Relaxed point defects in RbAlO2 (Pbca)

Each is one defect in a periodic cell, named by the atoms that it adds and removes. Nearby atoms may have rearranged, and its site needn't be the most stable one. Unless it was free, the lattice is the bulk crystal's, which may come from another functional.

One O vacancy (Al32O63Rb32, charge +2), loosely relaxed in r2SCAN:
127
Lattice="11.1254 0 0 0 11.1947 0 0 0 15.8375" pbc="T T T"
O 2.488 2.52 0.226
O 8.06 2.555 0.216
O 0.307 8.147 0.246
O 5.857 8.102 0.175
Rb 1.36 5.524 0.899
Rb 6.959 5.546 0.934
Rb 1.367 11.087 0.885
Al 4.016 2.75 1.046
Al 9.625 2.715 0.984
Al 4.313 8.322 0.961
Al 9.865 8.32 0.999
Rb 6.945 11.127 0.956
O 10.012 1.19 1.77
O 3.885 6.817 1.766
O 9.464 6.79 1.766
O 4.438 1.257 1.863
O 9.65 3.97 2.225
O 4.415 9.592 2.16
O 9.923 9.561 2.236
O 3.807 4.009 2.277
Rb 1.186 2.539 2.84
Rb 6.797 2.739 2.899
Rb 7.139 8.336 2.901
Rb 1.612 8.4 2.873
Al 4.163 5.584 2.954
Al 9.699 5.553 2.958
Al 4.199 11.123 2.973
Al 9.741 11.139 2.97
O 2.573 0.029 3.633
O 5.759 5.691 3.636
O 8.144 0.142 3.663
O 0.174 5.842 3.721
O 5.348 0.042 4.292
O 10.918 0.085 4.275
O 8.549 5.682 4.256
O 3.01 5.861 4.312
Al 1.462 5.286 4.642
Rb 4.077 2.658 4.891
Rb 9.494 2.685 4.935
Al 6.938 5.538 4.927
Rb 4.46 8.383 4.937
Rb 9.87 8.373 4.928
Al 6.97 11.133 4.948
Al 1.406 11.181 4.919
O 6.75 3.973 5.693
O 7.221 9.569 5.708
O 1.224 4.13 5.833
O 1.589 9.608 5.755
O 1.68 1.273 6.074
O 6.697 6.793 6.128
O 7.169 1.19 6.165
Al 1.259 2.736 6.945
Al 6.805 2.73 6.929
Rb 4.272 5.43 6.938
Rb 9.659 5.482 6.922
Al 7.112 8.306 6.917
Rb 4.256 0.031 6.977
Rb 9.689 11.149 6.956
Al 1.674 8.705 7.174
O 10.796 2.562 7.631
O 3.138 8.01 7.64
O 5.237 2.599 7.703
O 8.674 8.102 7.694
O 8.04 3.086 8.119
O 0.31 8.48 8.116
O 5.883 8.675 8.116
O 2.447 3.05 8.173
Al 4.021 2.885 8.937
Al 9.605 2.89 8.886
Al 9.849 8.433 8.938
Al 4.344 8.459 8.905
Rb 6.967 0.079 8.961
Rb 1.433 5.666 8.974
Rb 6.961 5.68 8.966
Rb 1.309 0.286 9.066
O 3.8 9.978 9.597
O 4.417 4.391 9.733
O 10.037 4.395 9.674
O 9.523 9.982 9.669
O 3.951 1.576 10.09
O 9.562 1.597 10.056
O 4.394 7.216 10.111
O 9.935 7.198 10.153
Al 4.108 0.006 10.852
Al 9.694 0.055 10.878
Rb 6.767 2.862 10.892
Al 9.761 5.62 10.901
Al 4.195 5.665 10.911
Rb 7.148 8.447 10.938
Rb 1.18 2.942 11.007
Rb 1.574 8.47 10.981
O 8.158 5.44 11.575
O 2.586 5.543 11.583
O 5.698 11.027 11.56
O 0.139 11.102 11.616
O 2.922 11.023 12.122
O 8.461 11.133 12.109
O 5.377 5.516 12.184
O 10.942 5.453 12.182
Al 6.875 0.041 12.848
Al 1.352 0.028 12.866
Rb 9.513 2.844 12.896
Rb 4.005 2.856 12.862
Al 1.413 5.638 12.878
Al 6.986 5.627 12.863
Rb 4.366 8.458 12.916
Rb 9.915 8.46 12.888
O 7.222 7.175 13.649
O 1.223 1.578 13.658
O 6.656 1.574 13.689
O 1.578 7.175 13.686
O 1.696 4.354 14.032
O 7.205 4.352 14.039
O 1.09 9.955 14.039
O 6.686 9.955 14.023
Rb 4.147 0.098 14.839
Rb 9.682 0.067 14.807
Al 1.277 2.858 14.841
Rb 4.184 5.663 14.825
Rb 9.729 5.664 14.821
Al 7.101 8.458 14.832
Al 6.797 2.868 14.873
Al 1.513 8.466 14.854
O 10.845 3.053 15.617
O 3.071 8.684 15.623
O 8.64 8.673 15.641
O 5.284 3.122 15.734

One O vacancy (Al32O63Rb32, charge +1, atomic moments summing to 0.4 μB), relaxed in r2SCAN:
127
Lattice="11.1254 0 0 0 11.1947 0 0 0 15.8375" pbc="T T T"
O 2.481 2.532 0.225
O 8.055 2.56 0.229
O 0.313 8.148 0.248
O 5.864 8.109 0.18
Rb 1.383 11.135 0.935
Al 4.023 2.741 1.026
Al 9.624 2.73 0.992
Rb 1.364 5.522 0.965
Rb 6.959 5.534 0.959
Al 4.315 8.324 0.965
Al 9.869 8.324 1.003
Rb 6.956 11.126 0.966
O 4.445 1.243 1.835
O 10.019 1.212 1.779
O 3.895 6.821 1.773
O 9.467 6.805 1.787
O 3.876 4.008 2.239
O 9.635 3.993 2.218
O 4.412 9.599 2.162
O 9.914 9.586 2.216
Rb 1.198 2.683 2.95
Rb 6.779 2.741 2.924
Rb 7.134 8.334 2.918
Rb 1.606 8.398 2.895
Al 4.153 5.576 2.966
Al 9.72 5.564 2.984
Al 4.196 11.135 2.973
Al 9.741 11.156 2.97
O 2.575 0.056 3.634
O 5.76 5.692 3.638
O 8.138 0.147 3.656
O 0.182 5.821 3.738
O 5.349 0.066 4.288
O 10.915 0.096 4.269
O 8.54 5.676 4.262
O 3.005 5.811 4.298
Rb 4.029 2.705 4.914
Al 6.93 5.537 4.932
Al 1.419 5.553 4.896
Rb 4.426 8.364 4.94
Rb 9.864 8.369 4.914
Al 6.968 11.142 4.946
Al 1.401 11.174 4.922
Rb 9.507 2.709 4.951
O 6.732 3.977 5.707
O 1.585 9.612 5.742
O 7.205 9.576 5.705
O 1.217 4.148 5.86
O 1.665 1.289 6.057
O 6.685 6.798 6.123
O 7.188 1.197 6.158
Al 1.249 2.748 6.944
Al 6.799 2.724 6.931
Rb 4.248 5.456 6.949
Rb 9.671 5.504 6.932
Al 7.095 8.31 6.911
Rb 9.708 11.127 6.933
Al 1.58 8.4 6.955
Rb 4.19 11.172 6.955
O 10.791 2.544 7.647
O 5.234 2.563 7.706
O 3.107 8.045 7.655
O 8.644 8.108 7.704
O 8.027 3.074 8.131
O 0.295 8.485 8.085
O 5.86 8.671 8.102
O 2.447 3.023 8.18
Rb 1.345 0.123 8.94
Rb 6.951 0.062 8.93
Al 4.021 2.866 8.937
Al 9.596 2.879 8.89
Rb 6.964 5.674 8.944
Al 9.859 8.429 8.916
Al 4.317 8.458 8.893
Rb 1.422 5.641 8.96
O 3.855 9.971 9.65
O 4.424 4.376 9.729
O 10.025 4.387 9.676
O 9.527 9.975 9.666
O 3.958 1.581 10.117
O 9.55 1.595 10.073
O 4.395 7.199 10.095
O 9.924 7.195 10.143
Al 4.133 0.013 10.877
Al 9.717 0.045 10.873
Rb 6.767 2.85 10.885
Rb 1.187 2.873 10.943
Al 9.758 5.619 10.895
Al 4.196 5.654 10.903
Rb 1.582 8.459 10.923
Rb 7.146 8.456 10.91
O 8.154 5.438 11.57
O 2.589 5.534 11.581
O 0.181 11.095 11.583
O 5.734 11.055 11.567
O 8.508 11.113 12.132
O 5.376 5.511 12.184
O 10.938 5.457 12.177
O 2.958 11.031 12.161
Al 1.366 0.032 12.864
Al 6.914 0.04 12.853
Rb 3.997 2.862 12.866
Rb 9.528 2.853 12.884
Al 1.411 5.639 12.871
Al 6.986 5.628 12.861
Rb 4.368 8.451 12.899
Rb 9.923 8.464 12.871
O 1.214 1.59 13.646
O 7.215 7.183 13.636
O 6.708 1.579 13.679
O 1.566 7.189 13.667
O 1.689 4.371 14.044
O 7.216 4.364 14.048
O 6.696 9.961 14.03
O 1.09 9.971 14.05
Rb 4.159 0.088 14.847
Rb 9.704 0.071 14.829
Al 1.27 2.867 14.839
Rb 4.179 5.662 14.843
Rb 9.742 5.672 14.835
Al 7.105 8.458 14.831
Al 6.811 2.87 14.867
Al 1.515 8.473 14.852
O 10.833 3.057 15.607
O 3.082 8.673 15.611
O 8.65 8.661 15.63
O 5.275 3.092 15.688

One Rb vacancy (Al32O64Rb31, charge -1), loosely relaxed in r2SCAN:
127
Lattice="11.1254 0 0 0 11.1947 0 0 0 15.8375" pbc="T T T"
O 2.452 2.535 0.198
O 8.005 2.547 0.237
O 0.325 8.134 0.242
O 5.896 8.149 0.256
Al 4.028 2.707 0.956
Al 9.573 2.731 0.998
Rb 1.405 5.53 0.991
Rb 6.962 5.512 0.972
Al 4.326 8.32 1.017
Al 9.884 8.322 1.01
Rb 1.389 11.136 0.994
Rb 6.955 11.124 0.987
O 4.436 1.192 1.743
O 9.991 1.211 1.765
O 3.926 6.798 1.793
O 9.46 6.813 1.806
O 3.985 3.975 2.157
O 9.498 3.996 2.21
O 4.377 9.581 2.233
O 9.967 9.591 2.213
Rb 1.196 2.738 2.976
Rb 6.751 2.721 2.985
Al 4.189 5.518 2.961
Al 9.706 5.551 3
Rb 1.584 8.343 2.989
Rb 7.144 8.307 2.979
Al 4.181 11.161 2.974
Al 9.743 11.158 2.97
O 2.565 0.139 3.63
O 8.122 0.083 3.615
O 0.213 5.676 3.63
O 5.803 5.652 3.627
O 3.008 5.639 4.243
O 5.35 0.154 4.264
O 10.912 0.157 4.256
O 8.562 5.71 4.324
Al 1.397 5.546 4.913
Al 6.963 11.138 4.921
Al 1.395 11.182 4.926
Rb 3.998 2.813 5.025
Rb 9.549 2.832 5.026
Al 6.93 5.534 4.977
Rb 4.334 8.244 4.975
Rb 9.906 8.308 4.984
O 1.189 4.016 5.742
O 6.755 3.959 5.724
O 1.585 9.623 5.688
O 7.124 9.56 5.662
O 1.209 6.868 6.038
O 1.644 1.238 6.117
O 7.266 1.185 6.114
O 6.584 6.804 6.131
Al 1.279 2.74 6.943
Al 6.846 2.685 6.916
Al 7.044 8.316 6.892
Al 1.514 8.359 6.898
Rb 4.139 11.108 6.913
Rb 9.772 11.157 6.928
Rb 3.769 5.57 7.212
Rb 10.103 5.593 7.214
O 5.314 2.46 7.723
O 8.604 8.126 7.655
O 3.055 8.27 7.717
O 10.87 2.552 7.765
O 0.221 8.686 8.031
O 2.564 3.015 8.088
O 8.072 3.008 8.118
O 5.853 8.721 8.11
Rb 6.976 5.622 8.794
Rb 6.931 0.082 8.92
Al 4.091 2.824 8.915
Al 9.603 2.849 8.938
Al 4.318 8.49 8.909
Al 9.816 8.487 8.86
Rb 1.403 0.061 8.996
O 9.422 9.982 9.676
O 4.498 4.303 9.764
O 9.937 4.346 9.771
O 3.902 9.935 9.792
O 4.422 7.14 10.021
O 9.883 7.209 10.05
O 3.979 1.562 10.112
O 9.533 1.572 10.126
Rb 1.266 3.185 10.646
Rb 1.55 8.056 10.571
Al 4.158 0.032 10.932
Al 9.714 0.012 10.893
Rb 6.8 2.892 10.916
Al 4.221 5.622 10.878
Al 9.759 5.674 10.877
Rb 7.145 8.419 10.879
O 2.651 5.517 11.639
O 8.17 5.541 11.596
O 0.185 11.001 11.583
O 5.768 11.069 11.595
O 5.392 5.519 12.18
O 10.963 5.581 12.151
O 2.992 11.132 12.228
O 8.548 11.052 12.19
Rb 3.921 2.853 12.833
Rb 9.622 2.887 12.795
Rb 4.288 8.463 12.799
Rb 10.005 8.482 12.834
Al 1.363 0.049 12.856
Al 6.948 0.033 12.872
Al 1.428 5.679 12.878
Al 6.989 5.66 12.872
O 1.133 1.626 13.612
O 6.779 1.604 13.628
O 1.611 7.233 13.662
O 7.165 7.204 13.676
O 1.623 4.413 14.071
O 7.243 4.389 14.05
O 1.138 10.025 14.107
O 6.681 9.991 14.081
Rb 4.167 0.056 14.838
Rb 9.718 0.095 14.836
Al 1.224 2.881 14.831
Al 6.817 2.875 14.826
Rb 4.195 5.681 14.825
Rb 9.754 5.692 14.827
Al 1.543 8.497 14.867
Al 7.102 8.481 14.863
O 5.232 3.044 15.563
O 10.793 3.072 15.622
O 3.108 8.658 15.641
O 8.672 8.667 15.628

One Al vacancy (Al31O64Rb32, charge -3), loosely relaxed in r2SCAN:
127
Lattice="11.1254 0 0 0 11.1947 0 0 0 15.8375" pbc="T T T"
O 5.957 7.908 0.13
O 0.282 8.122 0.087
O 2.446 2.558 0.216
O 8.015 2.671 0.273
Al 4.038 2.701 0.925
Al 4.438 8.253 0.91
Al 9.865 8.392 0.913
Rb 1.357 0.014 0.97
Rb 7.058 0.055 1.046
Al 9.61 2.809 1.029
Rb 1.377 5.404 1.128
Rb 6.904 5.345 1.158
O 9.241 6.91 1.592
O 4.383 1.224 1.79
O 4.04 6.832 1.835
O 9.96 1.31 1.866
O 4.615 9.635 1.944
O 4.062 4.049 2.018
O 9.707 4.223 2.037
O 10.02 9.669 2.086
Rb 1.724 8.417 2.617
Al 9.713 5.773 2.88
Al 4.26 11.062 2.895
Al 4.116 5.512 2.976
Rb 7.133 8.368 2.956
Al 9.83 11.153 2.982
Rb 1.517 2.496 3.137
O 0.083 6.509 3.44
Rb 6.229 2.709 3.472
O 2.662 10.948 3.549
O 8.256 0.026 3.753
O 5.629 5.56 3.84
O 2.767 5.648 4.052
O 8.444 5.864 4.089
O 5.472 11.145 4.143
O 11.079 0.037 4.179
Al 1.103 5.71 4.654
Rb 9.422 2.642 4.8
O 0.319 4.2 4.76
Rb 4.32 8.389 4.907
Al 1.508 10.748 4.883
Al 6.965 5.613 4.973
Rb 9.862 8.391 4.994
Al 7.008 11.141 4.979
O 1.483 9.034 5.306
O 7.058 4.139 5.899
O 7.21 9.675 5.879
O 7.05 1.31 6.077
O 6.623 6.925 6.068
O 1.849 0.408 6.304
O 1.196 6.477 6.258
Rb 1.857 2.964 6.479
Rb 4.115 5.468 6.72
Al 1.524 8.131 6.805
Rb 9.81 5.247 6.855
Rb 9.972 11.166 6.86
Rb 4.368 0.126 6.954
Al 6.75 2.795 6.982
Al 7.085 8.337 6.981
O 5.103 2.873 7.576
O 3.105 8.145 7.588
O 10.545 2.441 7.662
O 8.617 8.047 7.769
O 0.3 8.584 7.994
O 5.877 8.641 8.204
O 7.804 2.88 8.377
Rb 7.031 5.609 8.797
Rb 7.072 0.075 8.896
Rb 1.43 0.445 8.896
Al 9.48 2.778 8.945
O 2.557 3.264 8.929
Al 9.916 8.429 8.869
Al 4.265 8.477 8.86
Rb 1.401 5.674 9.024
Al 4.226 3.01 9.117
O 9.872 4.326 9.738
O 9.569 9.944 9.701
O 3.878 9.979 9.692
O 4.881 4.379 10.031
O 4.539 1.556 10.063
O 4.223 7.196 10.061
O 10.02 7.183 10.107
O 9.484 1.576 10.269
Rb 1.564 8.597 10.736
Al 4.293 0.032 10.847
Rb 7.184 8.381 10.831
Al 9.746 5.633 10.877
Al 9.746 11.178 10.934
Rb 6.921 2.836 11.044
Rb 1.007 2.935 10.966
Al 4.276 5.707 10.977
O 8.147 5.531 11.576
O 5.82 10.884 11.632
O 0.216 11.05 11.649
O 2.686 5.402 11.67
O 3.038 0.062 12.089
O 10.959 5.468 12.147
O 8.583 10.89 12.228
O 5.385 5.897 12.329
Rb 3.964 2.885 12.735
Al 1.459 0.102 12.844
Rb 4.347 8.517 12.836
Rb 9.553 2.909 12.906
Al 1.43 5.669 12.852
Al 7.024 5.735 12.898
Rb 10.019 8.422 12.875
Al 6.985 11.13 12.905
O 1.602 7.28 13.518
O 1.242 1.662 13.61
O 6.93 1.52 13.679
O 7.494 7.22 13.683
O 7.152 4.359 13.987
O 1.598 4.47 14.128
O 6.58 9.949 14.126
O 1.326 10.057 14.081
Rb 9.796 0.158 14.81
Al 6.831 2.849 14.824
Al 1.244 2.905 14.836
Al 1.581 8.47 14.799
Rb 4.176 0.052 14.871
Rb 4.181 5.61 14.89
Rb 9.75 5.649 14.912
Al 7.174 8.472 14.851
O 5.21 2.903 15.479
O 10.779 2.964 15.557
O 3.142 8.524 15.592
O 8.691 8.925 15.576

One Al vacancy (Al31O64Rb32, charge -2, atomic moments summing to 0.8 μB), loosely relaxed in r2SCAN:
127
Lattice="11.1254 0 0 0 11.1947 0 0 0 15.8375" pbc="T T T"
O 5.947 7.935 0.145
O 0.287 8.11 0.09
O 2.454 2.546 0.205
O 8.028 2.678 0.282
Al 4.036 2.706 0.931
Al 4.419 8.26 0.918
Al 9.876 8.394 0.915
Rb 1.38 11.171 0.925
Rb 7.038 0.071 1.048
Al 9.619 2.805 1.035
Rb 1.38 5.426 1.071
Rb 6.899 5.356 1.133
O 9.274 6.905 1.607
O 4.37 1.228 1.803
O 4.008 6.834 1.836
O 9.986 1.302 1.861
O 4.023 4.047 2.039
O 4.571 9.631 1.97
O 9.727 4.186 2.099
O 10.056 9.655 2.106
Rb 1.7 8.411 2.628
Al 9.696 5.759 2.876
Rb 7.128 8.376 2.941
Al 4.246 11.069 2.911
Rb 1.481 2.479 3.038
Al 4.126 5.518 2.976
Al 9.838 11.151 2.981
Rb 6.199 2.71 3.474
O 0.098 6.394 3.481
O 2.645 10.979 3.577
O 8.257 0.026 3.736
O 5.656 5.577 3.809
O 2.819 5.661 4.114
O 8.468 5.852 4.115
O 11.063 0.065 4.21
O 5.468 11.143 4.153
Al 1.186 5.763 4.708
Rb 9.386 2.652 4.78
O 0.367 4.222 4.8
Rb 4.338 8.379 4.909
Al 1.487 10.749 4.892
Al 6.966 5.616 4.97
Rb 9.851 8.397 4.991
Al 7.016 11.136 4.969
O 1.473 9.034 5.314
O 7.041 4.137 5.89
O 7.225 9.671 5.87
O 7.084 1.307 6.065
O 6.636 6.92 6.075
O 1.202 6.49 6.3
O 1.826 0.37 6.355
Rb 1.85 2.925 6.435
Rb 4.153 5.475 6.789
Al 1.533 8.155 6.831
Rb 4.38 0.078 6.946
Rb 9.759 5.332 6.876
Rb 9.939 11.182 6.889
Al 6.753 2.786 6.967
Al 7.095 8.34 6.982
O 10.536 2.53 7.591
O 5.102 2.82 7.556
O 3.121 8.163 7.586
O 8.635 8.046 7.759
O 0.314 8.6 8.018
O 5.888 8.652 8.203
O 7.812 2.895 8.358
O 2.54 3.232 8.843
Rb 7.016 5.627 8.83
Rb 7.055 0.084 8.913
Rb 1.442 0.346 8.942
Al 9.488 2.812 8.921
Al 9.919 8.437 8.876
Al 4.278 8.477 8.866
Rb 1.38 5.665 9.024
Al 4.22 2.971 9.08
O 9.881 4.35 9.718
O 3.88 9.965 9.712
O 9.553 9.957 9.686
O 4.821 4.366 9.973
O 4.246 7.182 10.048
O 4.491 1.548 10.06
O 10.019 7.194 10.116
O 9.535 1.583 10.208
Rb 7.19 8.403 10.837
Rb 1.581 8.552 10.781
Al 4.282 0.026 10.862
Al 9.746 5.64 10.88
Al 9.752 11.191 10.915
Rb 1.035 2.909 10.959
Rb 6.906 2.851 11.032
Al 4.263 5.691 10.957
O 2.664 5.398 11.63
O 8.148 5.53 11.576
O 5.817 10.908 11.636
O 0.218 11.046 11.63
O 3.03 0.059 12.101
O 10.957 5.456 12.146
O 8.581 10.944 12.206
O 5.38 5.833 12.305
Al 1.446 0.089 12.843
Rb 3.973 2.883 12.761
Al 1.431 5.652 12.842
Rb 4.379 8.501 12.843
Rb 9.554 2.902 12.898
Al 7.018 5.731 12.894
Rb 10.006 8.442 12.875
Al 6.986 11.158 12.903
O 1.613 7.253 13.526
O 1.212 1.642 13.619
O 6.922 1.544 13.68
O 7.445 7.234 13.672
O 7.168 4.376 14.003
O 1.621 4.445 14.104
O 1.298 10.033 14.064
O 6.607 9.971 14.126
Rb 9.779 0.163 14.812
Al 1.244 2.897 14.832
Al 6.841 2.864 14.834
Al 1.578 8.457 14.791
Rb 4.189 0.054 14.859
Rb 4.186 5.622 14.88
Rb 9.742 5.66 14.885
Al 7.166 8.483 14.856
O 5.227 2.927 15.509
O 10.792 2.997 15.575
O 3.133 8.535 15.593
O 8.686 8.909 15.591

One interstitial O atom (Al32O65Rb32, charge -2), relaxed in r2SCAN:
129
Lattice="11.1254 0 0 0 11.1947 0 0 0 15.8375" pbc="T T T"
O 2.454 2.503 0.199
O 8.041 2.498 0.17
O 0.372 8.12 0.233
O 5.911 8.176 0.227
Al 9.607 2.704 0.928
Al 4.024 2.731 0.988
Al 4.312 8.232 0.983
Al 9.932 8.324 0.99
Rb 1.429 11.057 1.036
Rb 6.919 11.191 0.981
Rb 6.9 5.589 1.1
Rb 1.451 5.466 1.151
O 10.035 1.216 1.75
O 3.819 6.742 1.713
O 4.386 1.235 1.843
O 9.523 6.834 1.798
O 9.615 4.012 2.064
O 4.019 4.089 2.051
O 4.253 9.615 2.066
O 10.009 9.621 2.164
Rb 7.259 8.56 2.9
Rb 1.208 2.717 2.979
Rb 6.72 2.751 3.01
Al 9.63 5.522 2.953
Rb 1.642 8.251 2.986
Al 4.165 11.101 2.959
Al 9.77 11.167 2.952
Al 4.331 5.541 3.149
O 5.808 6.559 3.438
O 8.164 0.133 3.625
O 2.59 0.056 3.723
O 0.024 5.638 3.814
O 8.308 5.542 4.06
O 2.84 5.857 4.137
O 5.392 11.142 4.207
O 10.923 0.132 4.252
O 5.251 4.503 4.461
Al 6.664 5.564 4.834
Rb 9.485 2.816 4.897
Rb 9.903 8.297 4.927
Rb 4.391 8.35 4.924
Al 6.989 11.179 4.923
Rb 3.88 2.461 4.977
Al 1.349 5.537 4.954
Al 1.373 11.098 4.97
O 1.301 3.947 5.717
O 1.519 9.527 5.715
O 7.284 9.712 5.831
O 7.147 1.35 5.991
O 6.615 6.899 6.078
O 1.576 1.125 6.21
O 7.209 4.264 6.183
O 1.078 6.753 6.197
Rb 4.102 5.418 6.807
Rb 9.608 5.518 6.788
Al 1.23 2.691 6.93
Al 1.498 8.279 6.938
Al 7.075 8.34 6.914
Rb 4.197 11.06 6.946
Rb 9.711 11.174 6.914
Al 6.852 2.782 6.979
O 10.756 2.621 7.635
O 5.231 2.565 7.668
O 3.05 8.126 7.731
O 8.603 8.092 7.762
O 0.283 8.653 8.147
O 5.842 8.722 8.116
O 2.425 2.961 8.192
O 7.969 2.681 8.361
Rb 1.33 5.601 8.842
Rb 6.918 5.615 8.756
Rb 1.374 0.056 8.928
Rb 6.946 0.061 8.896
Al 4.028 2.844 8.904
Al 9.604 2.827 8.94
Al 4.305 8.455 8.902
Al 9.856 8.463 8.923
O 4.4 4.344 9.735
O 9.909 4.394 9.672
O 3.876 9.948 9.726
O 9.455 9.993 9.694
O 4.022 1.566 10.109
O 4.421 7.182 10.099
O 9.843 1.6 10.173
O 9.955 7.218 10.159
Rb 1.608 8.396 10.84
Rb 7.155 8.409 10.825
Al 4.183 0.012 10.899
Al 9.795 0.016 10.906
Rb 1.231 2.88 10.907
Rb 6.731 2.898 10.895
Al 4.179 5.638 10.888
Al 9.717 5.639 10.885
O 2.556 5.527 11.546
O 8.112 5.505 11.574
O 0.241 10.901 11.615
O 5.796 11.021 11.559
O 10.903 5.423 12.164
O 5.337 5.499 12.202
O 3.03 11.083 12.21
O 8.58 11.131 12.162
Al 6.97 0.048 12.841
Al 1.383 5.636 12.844
Al 1.415 0.007 12.877
Rb 3.987 2.834 12.883
Rb 9.522 2.867 12.86
Al 6.949 5.661 12.876
Rb 4.408 8.419 12.877
Rb 9.951 8.438 12.877
O 1.204 1.605 13.57
O 6.769 1.63 13.566
O 1.509 7.213 13.586
O 7.164 7.229 13.632
O 1.674 4.376 14.027
O 7.195 4.401 14.067
O 1.183 10.001 14.125
O 6.755 10.012 14.065
Rb 9.757 0.056 14.845
Al 1.257 2.854 14.805
Al 6.811 2.862 14.817
Al 1.569 8.44 14.835
Rb 4.173 0.008 14.903
Rb 4.164 5.601 14.94
Rb 9.759 5.645 14.927
Al 7.129 8.486 14.857
O 10.791 2.993 15.508
O 3.175 8.557 15.497
O 5.233 2.918 15.559
O 8.713 8.648 15.601

One interstitial O atom (Al32O65Rb32, charge -1, atomic moments summing to 0.9 μB), loosely relaxed in r2SCAN:
129
Lattice="11.1254 0 0 0 11.1947 0 0 0 15.8375" pbc="T T T"
O 2.46 2.476 0.178
O 8.029 2.496 0.189
O 0.373 8.133 0.248
O 5.923 8.169 0.256
Al 4.01 2.724 0.983
Al 9.593 2.702 0.951
Rb 6.931 5.547 1.017
Al 4.314 8.262 0.972
Al 9.918 8.316 0.981
Rb 1.409 11.062 1.025
Rb 6.932 11.133 0.966
Rb 1.395 5.486 1.066
O 3.832 6.758 1.706
O 4.413 1.234 1.83
O 10.018 1.208 1.765
O 9.505 6.81 1.765
O 9.546 3.994 2.117
O 3.926 4.055 2.096
O 4.275 9.599 2.106
O 9.963 9.596 2.175
Rb 1.191 2.723 2.951
Rb 6.763 2.703 2.95
Al 9.651 5.532 2.952
Al 4.21 5.554 3.037
Rb 1.616 8.272 2.984
Rb 7.242 8.478 2.952
Al 4.166 11.114 2.961
Al 9.754 11.149 2.959
O 5.783 6.381 3.44
O 8.142 0.109 3.623
O 2.582 0.09 3.699
O 0.075 5.652 3.753
O 8.383 5.643 4.129
O 2.87 5.849 4.161
O 5.37 11.174 4.231
O 10.915 0.11 4.257
O 5.365 4.61 4.396
Rb 3.904 2.539 4.945
Rb 9.518 2.787 4.904
Al 1.352 5.546 4.943
Rb 4.375 8.354 4.945
Al 6.976 11.173 4.929
Al 6.819 5.534 4.961
Rb 9.922 8.304 4.961
Al 1.38 11.113 4.961
O 1.289 3.961 5.703
O 1.555 9.545 5.714
O 7.254 9.693 5.821
O 7.164 1.342 5.999
O 6.612 6.9 6.081
O 1.601 1.155 6.182
O 7.227 4.228 6.175
O 1.093 6.769 6.178
Rb 4.103 5.466 6.839
Al 1.235 2.706 6.923
Rb 9.684 5.494 6.86
Al 1.515 8.292 6.934
Al 7.083 8.342 6.929
Rb 9.705 11.168 6.927
Al 6.869 2.753 7.002
Rb 4.186 11.095 6.959
O 5.226 2.599 7.634
O 10.759 2.621 7.629
O 3.075 8.124 7.711
O 8.627 8.086 7.734
O 0.296 8.655 8.142
O 5.86 8.7 8.139
O 2.432 2.995 8.175
O 7.972 2.687 8.376
Rb 6.941 5.61 8.799
Rb 1.361 0.069 8.932
Rb 6.937 0.051 8.922
Al 9.615 2.82 8.947
Al 4.031 2.864 8.89
Rb 1.354 5.623 8.878
Al 4.308 8.46 8.908
Al 9.864 8.461 8.916
O 4.412 4.363 9.715
O 9.921 4.388 9.674
O 3.873 9.958 9.717
O 9.442 9.983 9.69
O 4.027 1.577 10.082
O 4.404 7.188 10.107
O 9.958 7.207 10.139
O 9.849 1.588 10.168
Rb 7.158 8.406 10.848
Al 4.167 0.027 10.888
Al 9.778 0.007 10.904
Rb 1.236 2.875 10.907
Rb 6.725 2.878 10.92
Al 4.182 5.637 10.889
Al 9.726 5.636 10.884
Rb 1.604 8.407 10.852
O 2.567 5.513 11.561
O 8.121 5.509 11.572
O 0.216 10.882 11.621
O 5.77 11.031 11.568
O 10.911 5.428 12.161
O 5.345 5.482 12.193
O 3 11.111 12.189
O 8.552 11.138 12.151
Al 6.947 0.039 12.847
Al 1.386 5.63 12.85
Al 1.391 0.011 12.873
Rb 3.976 2.838 12.889
Rb 9.527 2.855 12.856
Al 6.953 5.644 12.871
Rb 4.398 8.441 12.858
Rb 9.952 8.442 12.867
O 1.154 1.602 13.575
O 6.73 1.602 13.609
O 1.517 7.2 13.61
O 7.146 7.199 13.653
O 1.664 4.369 14.035
O 7.211 4.375 14.049
O 1.18 10 14.121
O 6.733 9.985 14.054
Rb 9.747 0.06 14.836
Al 1.242 2.848 14.809
Al 6.803 2.858 14.829
Al 1.564 8.447 14.839
Rb 4.162 0.029 14.877
Rb 4.156 5.635 14.885
Rb 9.752 5.651 14.871
Al 7.122 8.472 14.856
O 3.171 8.577 15.506
O 5.238 2.998 15.595
O 10.796 3.018 15.557
O 8.711 8.644 15.585
